Relaxed point defects in La3TaO7 (Cmcm)

Each is one defect in a periodic cell, named by the atoms that it adds and removes. Nearby atoms may have rearranged, and its site needn't be the most stable one. Unless it was free, the lattice is the bulk crystal's, which may come from another functional.

O in place of one Ta atom (La18O43Ta5, charge -3), loosely relaxed in r2SCAN:
66
Lattice="5.5993 -3.7894 7.778 -5.5993 -3.7894 7.778 0 -7.5788 -7.778" pbc="T T T"
La 0.004 -7.734 -3.899
La -2.499 -9.942 -2.033
La 2.499 -9.932 -1.906
O -1.473 -7.787 -1.934
O 1.484 -7.79 -1.941
O 0.043 -3.223 -1.861
O 3.976 -9.442 -0.251
O -4.158 -9.164 -0.325
O 1.159 -5.384 -0.244
O -1.546 -5.07 -0.23
Ta -0.009 -11.301 0.028
La 5.429 -11.189 -0.024
La 0.008 -7.519 -0.003
Ta -0.035 -3.791 -0.012
O -1.587 -10.154 0.283
O 1.156 -9.761 0.297
O -3.542 -7 0.416
O 0.048 -11.912 1.907
O -4.206 -11.172 1.932
La 3.154 -9.025 1.869
La 2.519 -5.183 1.882
La -3.149 -9.045 1.978
O 1.527 -7.325 1.973
La -2.511 -5.354 2.031
O -0.117 -4.301 1.999
O 4.083 -11.172 2.059
O -1.371 -7.402 2.071
O -1.454 -10.058 3.389
O 1.465 -10.019 3.466
O -4.237 -6.115 3.632
O 4.249 -6.068 3.615
O 1.335 -2.311 3.586
O -1.352 -2.217 3.603
La 0.066 -7.986 3.837
Ta -0.017 -11.39 3.923
Ta 5.568 -7.61 3.859
Ta -0.008 -3.761 3.888
O 1.383 -12.78 4.186
O -1.421 -12.717 4.208
O 1.363 -5.073 4.237
O -1.633 -4.821 4.246
O -4.156 -8.857 4.298
O 4.031 -8.709 4.37
O -0.05 -10.434 5.538
O -1.483 -7.703 5.609
O 4.129 -4.057 5.721
La 2.477 -9.917 5.847
La -3.113 -6.084 5.829
La 3.077 -6.131 5.802
O -0.049 -3.216 5.842
La -2.463 -9.877 5.907
O 1.429 -7.804 5.946
O -4.164 -4 5.929
O 1.047 -11.56 7.431
O 1.553 -4.912 7.443
O -1.317 -5.28 7.492
La -0.2 -7.494 7.732
O -1.567 -9.33 7.972
O 4.281 -6.088 8.066
O -3.995 -6.545 8.172
O 1.487 -7.451 9.59
La 2.526 -5.299 9.718
La -2.512 -5.202 9.716
O -0.053 -12.085 9.92
O -1.458 -7.25 9.875
La -0.015 -7.714 11.65

O in place of one Ta atom (La18O43Ta5, charge -5), loosely relaxed in r2SCAN:
66
Lattice="5.5993 -3.7894 7.778 -5.5993 -3.7894 7.778 0 -7.5788 -7.778" pbc="T T T"
La 0.058 -7.747 -3.883
O -1.37 -7.694 -2.002
La 2.428 -10.047 -1.886
La -2.57 -9.805 -1.908
O 1.516 -7.852 -1.915
O 0.102 -3.215 -1.88
O -3.46 -8.197 -0.382
O -4.366 -9.342 -0.319
O 1.263 -5.343 -0.268
O -1.363 -5.172 -0.274
O 3.847 -9.543 -0.193
Ta -0.045 -11.363 0.031
La 5.415 -11.201 -0.005
La 0.013 -7.416 -0.044
Ta 0.015 -3.786 -0.029
O 1.011 -9.73 0.292
O -1.727 -10.399 0.38
O 0.075 -11.931 1.924
O -4.219 -11.227 1.93
La -3.242 -9.093 1.885
La 3.097 -9.015 1.91
O -1.505 -7.429 1.892
La -2.584 -5.284 1.901
La 2.53 -5.166 1.908
O 1.478 -7.292 2.004
O -0.027 -4.281 1.98
O 4.09 -11.158 2.122
O -1.481 -10.053 3.463
O 1.366 -9.954 3.51
O -4.177 -6.209 3.607
O 4.295 -6 3.625
O -1.425 -2.352 3.626
O 1.294 -2.263 3.613
La -0.064 -7.891 3.783
Ta 5.576 -7.611 3.842
Ta -0.044 -3.78 3.89
Ta -0.033 -11.374 3.969
O -1.393 -12.782 4.176
O 1.425 -12.687 4.221
O -4.283 -9.012 4.243
O -1.386 -5.161 4.18
O 1.523 -4.876 4.287
O 3.961 -8.57 4.373
O -1.544 -7.83 5.647
O -0.061 -10.624 5.686
O 1.342 -7.689 5.699
La 3.081 -6.158 5.747
La -3.028 -6.078 5.825
O 4.163 -4.075 5.78
O -4.11 -4.037 5.828
La -2.465 -9.95 5.933
La 2.384 -9.869 5.947
O -0.16 -3.234 5.854
O 1.624 -4.803 7.429
O -1.231 -5.385 7.483
La -0.09 -7.781 7.782
O -1.626 -9.484 8.032
O 1.549 -9.334 8.006
O -3.983 -6.475 8.147
O 4.25 -6.168 8.07
La -2.474 -5.203 9.681
O -1.46 -7.273 9.842
O 1.485 -7.288 9.845
La 2.502 -5.262 9.754
O -0.119 -12.048 9.873
La -0.007 -7.651 11.677

O in place of one Ta atom (La18O43Ta5, charge -2, atomic moments summing to 0.9 μB), loosely relaxed in r2SCAN:
66
Lattice="5.5993 -3.7894 7.778 -5.5993 -3.7894 7.778 0 -7.5788 -7.778" pbc="T T T"
La 0.012 -7.736 -3.909
La -2.47 -9.958 -2.052
O 1.489 -7.769 -1.958
La 2.524 -9.893 -1.905
O -1.475 -7.8 -1.933
O 0.019 -3.234 -1.869
O 1.186 -5.362 -0.26
O 4.012 -9.47 -0.235
O -1.544 -5.123 -0.223
Ta -0.005 -11.301 0.029
La 5.41 -11.288 -0.014
La 0.02 -7.516 -0.016
Ta -0.034 -3.807 -0.018
O -1.588 -10.111 0.264
O 1.18 -9.775 0.286
O 0.037 -11.879 1.914
O -4.189 -11.162 1.922
La 3.171 -9.031 1.856
O 1.526 -7.332 1.941
La 2.535 -5.208 1.877
La -3.1 -9.082 2.031
O -1.421 -7.393 2.023
La -2.503 -5.314 2.039
O -0.116 -4.297 1.99
O 4.079 -11.185 2.072
O -1.412 -9.99 3.484
O 1.45 -9.97 3.494
O -4.235 -6.088 3.628
O 4.242 -6.096 3.606
O 1.364 -2.357 3.587
O -1.343 -2.224 3.608
La 0.083 -7.876 3.82
Ta 0.004 -11.39 3.943
Ta 0.009 -3.78 3.887
O 1.406 -12.78 4.173
O -1.424 -12.697 4.195
O 1.319 -5.164 4.207
O -1.637 -4.828 4.245
O -4.099 -8.812 4.309
O 4.089 -8.779 4.326
O 0.041 -10.58 5.639
O -1.46 -7.689 5.625
La 2.528 -9.874 5.737
O 4.114 -4.058 5.711
La -3.107 -6.076 5.836
La 3.069 -6.122 5.806
O -0.025 -3.23 5.834
La -2.426 -9.869 5.915
O 1.438 -7.807 5.918
O -4.17 -3.967 5.957
O 1.299 -12.819 7.412
O -1.336 -5.261 7.497
O 1.518 -4.953 7.453
O 0.794 -11.581 7.688
La -0.172 -7.481 7.726
O -1.537 -9.35 7.975
O 1.836 -10.751 8.094
O 4.264 -6.094 8.059
O -4.032 -6.507 8.155
O 1.477 -7.449 9.589
La 2.52 -5.308 9.71
La -2.511 -5.228 9.708
O 0.008 -12.104 9.925
O -1.457 -7.261 9.865
Ta 0 -11.388 11.636
La -0.011 -7.706 11.645

O in place of one Ta atom (La18O43Ta5, charge -4, atomic moments summing to 0.9 μB), loosely relaxed in r2SCAN:
66
Lattice="5.5993 -3.7894 7.778 -5.5993 -3.7894 7.778 0 -7.5788 -7.778" pbc="T T T"
La 0.053 -7.771 -3.885
La -2.524 -9.85 -2.001
O -1.417 -7.74 -1.974
La 2.457 -10.032 -1.877
O 1.503 -7.853 -1.92
O 0.099 -3.213 -1.878
O -3.604 -8.09 -0.283
O 1.223 -5.364 -0.262
O -1.419 -5.128 -0.283
O 3.92 -9.569 -0.196
Ta -0.043 -11.333 0.024
La 5.388 -11.311 0.007
La 0.015 -7.476 -0.022
Ta 0.006 -3.799 -0.033
O -1.685 -10.246 0.299
O 1.066 -9.721 0.297
O 0.052 -11.899 1.915
O -4.208 -11.234 1.915
La 3.127 -9.016 1.896
O -1.506 -7.436 1.92
La -2.576 -5.304 1.92
La 2.515 -5.184 1.903
La -3.225 -9.115 1.966
O 1.478 -7.311 2.006
O -0.057 -4.29 1.978
O 4.089 -11.166 2.133
O -1.478 -10.051 3.468
O 1.377 -9.954 3.509
O -4.193 -6.158 3.635
O 4.289 -6.015 3.619
O -1.404 -2.314 3.614
O 1.314 -2.284 3.605
La -0.041 -7.91 3.796
Ta 5.581 -7.594 3.844
Ta -0.031 -3.783 3.883
Ta -0.029 -11.38 3.969
O -1.39 -12.78 4.18
O 1.427 -12.707 4.201
O -1.456 -5.072 4.205
O -4.244 -8.974 4.258
O 1.481 -4.935 4.269
O 3.981 -8.588 4.358
O -0.054 -10.611 5.674
O -1.53 -7.812 5.656
O 1.358 -7.71 5.751
La 3.08 -6.151 5.75
La -3.029 -6.073 5.841
O 4.166 -4.086 5.75
O -0.13 -3.212 5.839
La -2.481 -9.939 5.92
La 2.412 -9.846 5.896
O -4.115 -3.997 5.91
O 1.208 -13.021 7.425
O 1.626 -4.769 7.414
O -1.252 -5.328 7.494
La -0.094 -7.837 7.782
O -1.645 -9.504 8.025
O 1.521 -9.491 8.021
O 4.274 -6.12 8.059
O -3.982 -6.499 8.155
La 2.49 -5.26 9.73
La -2.469 -5.24 9.696
O -1.447 -7.299 9.842
O 1.489 -7.312 9.771
O -0.07 -12.048 9.88
La 0 -7.676 11.668

La in place of one O atom (La19O41Ta6, charge +1), loosely relaxed in r2SCAN:
66
Lattice="5.5993 -3.7894 7.778 -5.5993 -3.7894 7.778 0 -7.5788 -7.778" pbc="T T T"
La 0.015 -8.071 -4.03
La -2.588 -9.849 -1.959
O 0.002 -3.076 -1.963
La 2.598 -9.848 -1.944
O -1.417 -7.715 -1.922
O 1.47 -7.715 -1.847
La 0.091 -5.617 -1.825
O -1.657 -4.709 -0.376
O 1.763 -4.667 -0.363
O -4.196 -9.032 -0.245
O 4.196 -8.974 -0.24
Ta 0.02 -3.503 0.083
La -0.011 -8.201 0.19
O -1.413 -10.157 0.288
O 1.422 -10.141 0.289
O 1.499 -7.427 1.838
La -2.498 -5.314 1.847
O 0.02 -11.94 1.919
O -1.463 -7.462 1.878
La 2.569 -5.292 1.868
O -0.001 -4.301 1.9
O -4.143 -11.165 2.017
La -3.15 -9.1 2.015
La 3.127 -9.119 2.035
O 4.137 -11.177 2.066
O -4.07 -6.225 3.54
O -1.445 -10.054 3.586
O 1.346 -9.948 3.596
O 4.215 -5.873 3.6
O -1.395 -2.493 3.611
O 1.417 -2.487 3.599
Ta 0.003 -11.381 3.836
La 0.023 -7.508 3.879
Ta 0.014 -3.931 3.895
O -1.366 -12.81 4.149
O -1.36 -5.287 4.11
O 1.367 -5.311 4.104
O 1.428 -12.735 4.152
O 4.049 -8.587 4.284
O -1.396 -7.802 5.747
O 0.002 -10.915 5.816
La 2.388 -9.849 5.821
O 1.398 -7.788 5.806
O -4.111 -3.973 5.766
O 4.113 -3.958 5.842
O 0.021 -3.34 5.82
La -2.317 -9.881 5.875
La 3.12 -6.165 5.852
La -3.065 -6.14 5.851
O -1.348 -5.343 7.48
O 1.382 -5.344 7.484
La 0.002 -15.128 7.748
Ta 0.021 -3.985 7.714
Ta 0.024 -11.418 7.793
La -0.001 -7.606 7.784
O 1.442 -10.05 8.045
O -1.31 -9.934 8.036
O -4.239 -5.852 8.035
O 4.243 -5.86 8.079
O -0.055 -11.838 9.735
O 1.477 -7.416 9.727
O -1.477 -7.337 9.685
La -2.504 -5.266 9.683
La 2.537 -5.322 9.691
Ta -0.018 -11.066 11.554
La -0.039 -7.474 11.668

La in place of one O atom (La19O41Ta6, charge +3), loosely relaxed in r2SCAN:
66
Lattice="5.5993 -3.7894 7.778 -5.5993 -3.7894 7.778 0 -7.5788 -7.778" pbc="T T T"
La 0.004 -8.15 -4.096
O -1.433 -7.704 -1.974
O 1.464 -7.681 -1.961
La 0.035 -5.736 -1.984
O 0.017 -3.149 -1.97
La -2.58 -9.845 -1.944
La 2.6 -9.836 -1.936
O -1.431 -4.832 -0.373
O 1.512 -4.823 -0.388
O -4.19 -9.015 -0.227
O 4.225 -8.977 -0.219
Ta 0.013 -3.453 0.122
La -0.001 -8.145 0.212
O -1.397 -10.095 0.297
O 1.409 -10.088 0.286
O 0.006 -11.926 1.926
O -1.469 -7.45 1.894
O 1.49 -7.429 1.879
La -2.493 -5.306 1.854
La 2.522 -5.29 1.874
O 0.024 -4.229 1.911
O -4.14 -11.189 2.008
O 4.15 -11.201 2.018
La -3.095 -9.136 2.012
La 3.113 -9.13 2.021
O -1.416 -10.02 3.628
O 1.367 -9.98 3.6
O -4.137 -6.076 3.552
O 4.184 -5.888 3.627
O -1.4 -2.51 3.597
O 1.418 -2.504 3.609
Ta 0 -11.391 3.837
La 0.007 -7.53 3.897
Ta 0.009 -3.939 3.931
O -1.361 -5.309 4.098
O 1.362 -5.32 4.108
O -1.374 -12.794 4.159
O 1.406 -12.759 4.16
O 4.099 -8.63 4.226
O 0.02 -10.921 5.842
La 2.346 -9.869 5.802
O -1.42 -7.804 5.813
O 1.434 -7.787 5.823
La -3.063 -6.112 5.826
La 3.082 -6.114 5.83
O -4.112 -3.964 5.797
O 4.116 -3.952 5.843
O 0.004 -3.323 5.822
La -2.277 -9.902 5.899
O -1.366 -5.294 7.484
O 1.389 -5.297 7.494
La 0.009 -15.062 7.736
Ta 0.01 -3.949 7.726
Ta 0.043 -11.4 7.8
La 0.01 -7.577 7.797
O 1.431 -10.002 8.032
O -1.341 -9.987 8.089
O -4.221 -5.91 8.052
O 4.247 -5.915 8.066
O -1.484 -7.363 9.682
O 1.496 -7.394 9.706
La -2.483 -5.285 9.704
La 2.501 -5.302 9.714
O 0.063 -11.862 9.773
Ta -0.031 -10.989 11.497
La -0.01 -7.451 11.674

La in place of one O atom (La19O41Ta6, charge +5), relaxed in r2SCAN:
66
Lattice="5.5993 -3.7894 7.778 -5.5993 -3.7894 7.778 0 -7.5788 -7.778" pbc="T T T"
La -0.052 -8.187 -4.127
O 0.027 -3.207 -2.058
La 2.556 -9.786 -1.959
O 1.47 -7.595 -2.032
La -2.605 -9.839 -1.948
O -1.41 -7.658 -1.927
La 0.024 -5.773 -1.946
O 1.501 -4.792 -0.426
O 4.149 -8.896 -0.282
O -1.368 -4.945 -0.34
O -4.254 -9.073 -0.226
La 0.032 -8.152 0.233
Ta 0.01 -3.471 0.159
O -1.412 -10.082 0.306
O 1.403 -10.088 0.276
O 0.011 -11.9 1.936
La -3.077 -9.041 1.949
O -1.374 -7.453 1.88
O 1.558 -7.408 1.866
La -2.491 -5.375 1.901
La 2.527 -5.248 1.852
O 0.029 -4.223 1.916
O 4.115 -11.266 1.957
La 3.09 -9.181 1.955
O -4.181 -11.081 2.1
O 4.38 -5.722 3.517
O -1.43 -9.946 3.647
O 1.353 -9.886 3.625
O -3.845 -7.02 3.598
O -1.425 -2.543 3.603
O 1.389 -2.492 3.592
Ta 0.005 -11.302 3.82
La 0.034 -7.547 3.913
Ta 0.007 -3.942 3.951
O -1.358 -5.317 4.11
O 1.395 -5.304 4.095
O -1.395 -12.699 4.168
O 1.41 -12.677 4.167
O 4.249 -8.665 4.154
O -4.123 -3.983 5.714
O -1.425 -7.803 5.831
La 3.022 -6.021 5.847
O 0.012 -3.315 5.827
O 0.042 -10.887 5.85
La -2.215 -9.923 5.944
La 2.324 -9.873 5.856
O 1.482 -7.773 5.86
La -3.035 -6.103 5.852
O 4.083 -3.903 5.853
O -1.389 -5.267 7.485
O 1.362 -5.314 7.518
La -0.006 -15.059 7.722
Ta -0.001 -3.942 7.731
Ta 0.021 -11.412 7.811
La -0.013 -7.57 7.834
O 4.203 -5.99 8.007
O 1.502 -10.123 8.096
O -1.272 -9.902 8.083
O -4.277 -5.875 8.055
O -0.087 -11.884 9.746
O -1.536 -7.271 9.67
La 2.482 -5.374 9.714
La -2.52 -5.197 9.707
O 1.46 -7.499 9.809
Ta -0.143 -10.976 11.497
La -0.089 -7.227 11.697

La in place of one O atom (La19O41Ta6, charge -1), loosely relaxed in r2SCAN:
66
Lattice="5.5993 -3.7894 7.778 -5.5993 -3.7894 7.778 0 -7.5788 -7.778" pbc="T T T"
La 0.029 -8.106 -4.015
La -2.589 -9.855 -1.961
O -1.414 -7.746 -1.959
La 2.614 -9.864 -1.945
O 1.487 -7.732 -1.913
La 0.073 -5.551 -1.935
O 0.022 -3.056 -1.93
O -1.714 -4.637 -0.366
O 1.774 -4.637 -0.327
O -4.183 -9.029 -0.249
O 4.207 -8.982 -0.231
La 0.002 -8.142 0.15
Ta 0.018 -3.539 0.094
O -1.405 -10.14 0.261
O 1.435 -10.125 0.273
O 1.491 -7.435 1.842
O 0.014 -11.921 1.918
O -1.486 -7.457 1.86
La -2.539 -5.319 1.869
La 2.576 -5.306 1.893
O -0.013 -4.329 1.918
O -4.12 -11.201 2.034
La -3.123 -9.14 2.009
O 4.144 -11.174 2.095
La 3.132 -9.104 2.053
O -1.393 -9.984 3.594
O 1.369 -9.962 3.582
O -4.21 -5.928 3.583
O 4.205 -5.866 3.601
O -1.406 -2.524 3.602
O 1.432 -2.535 3.593
Ta 0.007 -11.39 3.856
La 0.004 -7.565 3.873
Ta 0.005 -3.967 3.902
O 1.438 -12.731 4.146
O -1.363 -5.332 4.11
O 1.359 -5.337 4.128
O -1.403 -12.752 4.155
O 3.881 -8.47 4.286
O 0.021 -10.915 5.826
La 2.425 -9.817 5.816
O -1.374 -7.807 5.773
O 1.367 -7.78 5.807
La -3.108 -6.187 5.821
La 3.148 -6.206 5.819
O -4.112 -3.961 5.821
O 4.122 -3.966 5.844
O 0.013 -3.338 5.809
La -2.324 -9.879 5.897
O -1.343 -5.335 7.466
O 1.391 -5.321 7.465
Ta 0.026 -3.967 7.72
La -5.59 -3.8 7.75
Ta 0.038 -11.419 7.799
La 0.004 -7.588 7.758
O 1.434 -10.033 8.038
O -1.311 -9.958 8.074
O -4.235 -5.865 8.066
O 4.26 -5.847 8.092
O 0.006 -11.861 9.745
O 1.487 -7.373 9.675
O -1.457 -7.349 9.678
La -2.488 -5.31 9.666
La 2.534 -5.315 9.677
Ta 0.015 -11.163 11.601
La -0.003 -7.649 11.645

La in place of one O atom (La19O41Ta6, charge -3), loosely relaxed in r2SCAN:
66
Lattice="5.5993 -3.7894 7.778 -5.5993 -3.7894 7.778 0 -7.5788 -7.778" pbc="T T T"
La 0 -8.119 -3.856
O -1.465 -7.778 -2.002
O 1.468 -7.777 -2.002
O 0 -3.256 -1.885
La -2.649 -9.81 -1.836
La 2.649 -9.81 -1.835
O -1.369 -5.29 -0.289
O 1.369 -5.292 -0.29
O -4.124 -8.827 -0.121
O 4.123 -8.836 -0.117
La 0.002 -7.46 -0.072
Ta 0.001 -3.896 -0.047
La 0 -0.448 0.029
O -1.343 -9.967 0.169
O 1.329 -9.952 0.167
O 0 -11.848 1.927
La -2.689 -9.205 1.946
La 2.689 -9.207 1.946
O -1.369 -7.336 1.891
O 1.37 -7.337 1.896
La -2.819 -5.505 1.909
La 2.816 -5.502 1.911
O 0 -4.297 1.933
O -4.065 -11.319 2.003
O 4.065 -11.32 2.001
O 1.375 -10.053 3.695
O -1.359 -10.035 3.69
O -1.422 -2.505 3.66
O 1.42 -2.506 3.662
O -4.238 -5.775 3.78
O 4.237 -5.776 3.779
La -0.002 -7.423 3.892
Ta -0.001 -3.941 3.853
Ta -0.001 -11.437 4.023
O -4.072 -8.65 4.099
O 4.073 -8.653 4.1
O -1.38 -5.318 4.12
O 1.377 -5.317 4.124
O -1.39 -12.868 4.15
O 1.381 -12.875 4.155
La -2.577 -9.78 5.764
La 2.582 -9.779 5.766
O -1.451 -7.718 5.754
O 1.449 -7.718 5.753
La -3.115 -6.103 5.802
La 3.115 -6.104 5.802
O -0.004 -3.411 5.801
O -0.011 -11.007 5.855
O -4.131 -3.978 5.97
O 4.132 -3.978 5.967
O -1.415 -5.209 7.496
O 1.423 -5.199 7.496
La -0.002 -7.594 7.704
Ta 0 -3.861 7.741
O -1.382 -9.648 7.827
O 1.377 -9.649 7.824
Ta -0.002 -11.166 8.011
O -4.177 -6.278 8.075
O 4.178 -6.277 8.076
O -1.414 -7.399 9.698
O 1.414 -7.399 9.696
La -2.506 -5.407 9.729
La 2.507 -5.406 9.734
La -0.001 -13.171 9.793
Ta -0.001 -11.103 11.447
La -0.001 -7.546 11.718

La in place of one O atom (La19O41Ta6, charge +2, atomic moments summing to 0.7 μB), loosely relaxed in r2SCAN:
66
Lattice="5.5993 -3.7894 7.778 -5.5993 -3.7894 7.778 0 -7.5788 -7.778" pbc="T T T"
La 0.008 -8.093 -4.051
La -2.585 -9.846 -1.952
O 0.025 -3.098 -1.992
La 2.598 -9.838 -1.943
O -1.429 -7.703 -1.925
O 1.459 -7.688 -1.893
La 0.048 -5.66 -1.87
O -1.6 -4.739 -0.375
O 1.682 -4.742 -0.371
O -4.204 -9.033 -0.226
O 4.199 -8.967 -0.235
Ta 0.021 -3.493 0.093
La -0.005 -8.191 0.203
O -1.409 -10.14 0.296
O 1.419 -10.123 0.287
La -2.492 -5.31 1.847
O 0.019 -11.938 1.922
O -1.457 -7.46 1.885
O 1.496 -7.425 1.851
La 2.544 -5.286 1.87
O 0.01 -4.272 1.904
O -4.147 -11.171 2.018
O 4.14 -11.188 2.049
La -3.121 -9.113 2.024
La 3.116 -9.126 2.027
O -4.066 -6.22 3.526
O -1.448 -10.054 3.608
O 1.339 -9.949 3.597
O 4.211 -5.876 3.614
O -1.394 -2.491 3.61
O 1.414 -2.484 3.603
Ta 0.001 -11.384 3.831
La 0.023 -7.508 3.891
Ta 0.013 -3.929 3.908
O -1.365 -12.81 4.149
O -1.359 -5.291 4.105
O 1.368 -5.308 4.107
O 1.424 -12.735 4.155
O 4.062 -8.603 4.256
O 0.012 -10.925 5.829
La 2.364 -9.851 5.808
O -1.407 -7.806 5.77
O 1.41 -7.782 5.817
La -3.059 -6.124 5.841
O -4.111 -3.967 5.766
O 4.109 -3.953 5.84
O 0.016 -3.331 5.822
La -2.299 -9.893 5.901
La 3.107 -6.145 5.851
O -1.35 -5.328 7.479
O 1.386 -5.33 7.49
La 0.007 -15.11 7.742
Ta 0.019 -3.975 7.717
Ta 0.032 -11.414 7.791
La 0.004 -7.596 7.794
O 1.441 -10.045 8.041
O -4.229 -5.873 8.032
O -1.311 -9.959 8.071
O 4.253 -5.876 8.061
O 1.48 -7.413 9.726
O -1.483 -7.345 9.684
La -2.5 -5.269 9.684
La 2.53 -5.325 9.694
O -0.006 -11.87 9.755
Ta -0.032 -11.023 11.512
La -0.032 -7.437 11.672

La in place of one O atom (La19O41Ta6, charge +4, atomic moments summing to 0.4 μB), loosely relaxed in r2SCAN:
66
Lattice="5.5993 -3.7894 7.778 -5.5993 -3.7894 7.778 0 -7.5788 -7.778" pbc="T T T"
La -0.012 -8.156 -4.121
O 1.454 -7.657 -1.97
La 0.007 -5.774 -1.958
O 0.068 -3.192 -2.03
La -2.593 -9.832 -1.938
La 2.577 -9.819 -1.941
O -1.44 -7.68 -1.937
O -1.409 -4.855 -0.362
O 1.492 -4.829 -0.397
O 4.172 -8.927 -0.258
O -4.231 -9.049 -0.211
Ta 0.027 -3.467 0.144
La 0.008 -8.167 0.233
O -1.41 -10.112 0.31
O 1.408 -10.098 0.293
O 0.015 -11.923 1.934
O -1.416 -7.46 1.889
O 1.523 -7.419 1.874
La -2.493 -5.339 1.877
La 2.531 -5.274 1.863
O 0.047 -4.214 1.916
O 4.131 -11.235 1.987
O -4.162 -11.137 2.026
La 3.099 -9.158 1.992
La -3.117 -9.06 2.022
O -3.914 -6.585 3.501
O -1.445 -10.002 3.634
O 1.337 -9.912 3.616
O 4.318 -5.799 3.566
O -1.402 -2.516 3.606
O 1.408 -2.479 3.603
Ta -0.001 -11.342 3.827
La 0.024 -7.532 3.903
Ta 0.019 -3.928 3.944
O -1.343 -5.299 4.103
O 1.396 -5.3 4.105
O -1.379 -12.756 4.164
O 1.413 -12.705 4.164
O 4.127 -8.615 4.215
O -4.118 -3.966 5.737
O 0.026 -10.907 5.847
La 2.322 -9.863 5.83
O -1.448 -7.813 5.799
La -3.037 -6.09 5.822
La 3.06 -6.08 5.839
O 4.098 -3.938 5.845
O 0.021 -3.316 5.83
La -2.26 -9.93 5.924
O 1.441 -7.772 5.852
O -1.362 -5.299 7.48
O 1.386 -5.31 7.508
La 0.007 -15.063 7.727
Ta 0.009 -3.951 7.73
Ta 0.026 -11.408 7.81
La -0.015 -7.573 7.817
O -4.238 -5.89 8.038
O 4.244 -5.946 8.023
O 1.467 -10.074 8.067
O -1.301 -9.929 8.082
O -1.521 -7.311 9.676
La 2.497 -5.346 9.711
La -2.5 -5.226 9.695
O -0.048 -11.895 9.763
O 1.468 -7.448 9.762
Ta -0.085 -10.997 11.511
La -0.065 -7.306 11.684

La in place of one O atom (La19O41Ta6, charge -2, atomic moments summing to 0.8 μB), loosely relaxed in r2SCAN:
66
Lattice="5.5993 -3.7894 7.778 -5.5993 -3.7894 7.778 0 -7.5788 -7.778" pbc="T T T"
La 0 -8.128 -3.845
O -1.466 -7.786 -1.997
O 1.468 -7.784 -1.998
O 0 -3.247 -1.888
La -2.647 -9.822 -1.84
La 2.648 -9.82 -1.838
O -1.373 -5.287 -0.29
O 1.371 -5.29 -0.291
O -4.137 -8.836 -0.122
O 4.139 -8.847 -0.117
La 0.002 -7.464 -0.079
Ta 0 -3.896 -0.046
La -0.002 -0.45 0.017
O -1.344 -9.962 0.183
O 1.335 -9.954 0.18
O 0 -11.853 1.928
La -2.689 -9.194 1.941
La 2.687 -9.198 1.941
O -1.378 -7.353 1.896
O 1.379 -7.355 1.899
La -2.767 -5.466 1.912
La 2.765 -5.464 1.913
O 0 -4.304 1.934
O -4.098 -11.321 2.006
O 4.099 -11.323 2.005
O 1.377 -10.05 3.679
O -1.365 -10.035 3.674
O -1.419 -2.504 3.661
O 1.418 -2.505 3.663
O -4.242 -5.787 3.754
O 4.24 -5.788 3.754
La -0.001 -7.426 3.903
Ta -0.001 -3.941 3.86
Ta -0.001 -11.438 4.014
O -4.083 -8.662 4.097
O 4.084 -8.665 4.098
O -1.38 -5.319 4.122
O 1.378 -5.317 4.126
O -1.388 -12.862 4.152
O 1.381 -12.865 4.157
O -0.011 -10.981 5.846
La -2.571 -9.789 5.767
La 2.575 -9.789 5.768
O -1.453 -7.727 5.759
O 1.452 -7.728 5.759
La -3.112 -6.103 5.799
La 3.112 -6.106 5.799
O -0.004 -3.397 5.803
O -4.137 -3.986 5.962
O 4.136 -3.986 5.96
O -1.416 -5.203 7.495
O 1.421 -5.196 7.495
La -0.002 -7.592 7.713
Ta 0 -3.862 7.742
O -1.376 -9.661 7.857
O 1.373 -9.661 7.855
Ta -0.001 -11.165 8.001
O -4.181 -6.275 8.073
O 4.181 -6.273 8.073
O -1.425 -7.391 9.697
O 1.425 -7.391 9.696
La -2.504 -5.395 9.728
La 2.503 -5.394 9.732
La 0 -13.143 9.797
Ta -0.001 -11.102 11.455
La -0.001 -7.545 11.71

La in place of one Ta atom (La19O42Ta5, charge -2), loosely relaxed in r2SCAN:
66
Lattice="5.5993 -3.7894 7.778 -5.5993 -3.7894 7.778 0 -7.5788 -7.778" pbc="T T T"
La 0.004 -7.885 -3.902
O -1.49 -7.796 -1.969
O 1.495 -7.801 -1.969
La -2.554 -9.921 -1.877
La 2.556 -9.924 -1.88
O 0.007 -3.208 -1.886
O -1.339 -5.27 -0.289
O 1.33 -5.283 -0.289
O -4.081 -9.339 -0.192
O 4.084 -9.348 -0.192
Ta 0.003 -11.335 0.006
La 0.004 -7.575 0.001
Ta 0.002 -3.822 -0.005
O -1.335 -9.883 0.289
O 1.336 -9.881 0.29
O 0.003 -11.944 1.889
La -2.556 -5.238 1.881
La 2.555 -5.23 1.878
O -4.166 -11.241 2.026
O 4.163 -11.238 2.036
La -3.032 -9.163 1.993
La 3.033 -9.16 1.997
O -1.493 -7.36 1.967
O 1.497 -7.356 1.967
O -0.002 -4.332 1.965
O -1.56 -10.289 3.461
O 1.551 -10.276 3.466
O -4.259 -6.033 3.594
O 4.266 -6.025 3.592
O -1.386 -2.398 3.604
O 1.39 -2.401 3.603
Ta 0 -11.448 3.889
La 0.001 -7.284 3.9
Ta 0 -3.793 3.89
O -1.337 -12.915 4.185
O 1.341 -12.908 4.187
O -1.387 -5.184 4.175
O 1.386 -5.187 4.175
O -4.044 -8.66 4.312
O 4.033 -8.64 4.329
O -0.005 -10.599 5.599
O -1.434 -7.708 5.747
La -2.568 -9.784 5.783
La 2.564 -9.784 5.787
O 1.431 -7.707 5.751
La -3.11 -6.093 5.819
La 3.116 -6.1 5.816
O -4.148 -4.044 5.849
O 4.15 -4.047 5.844
O 0.001 -3.247 5.813
O -1.466 -5.04 7.448
O 1.472 -5.037 7.447
La -0.003 -15.069 7.796
La -0.003 -11.367 7.782
La 0.002 -7.664 7.762
O -1.519 -9.598 7.969
O 1.515 -9.605 7.973
O -4.118 -6.343 8.113
O 4.139 -6.319 8.108
O -1.447 -7.321 9.712
O 1.454 -7.322 9.711
La -2.485 -5.272 9.738
La 2.489 -5.275 9.737
O -0.015 -12.141 9.963
Ta 0 -11.286 11.67
La 0.002 -7.58 11.666
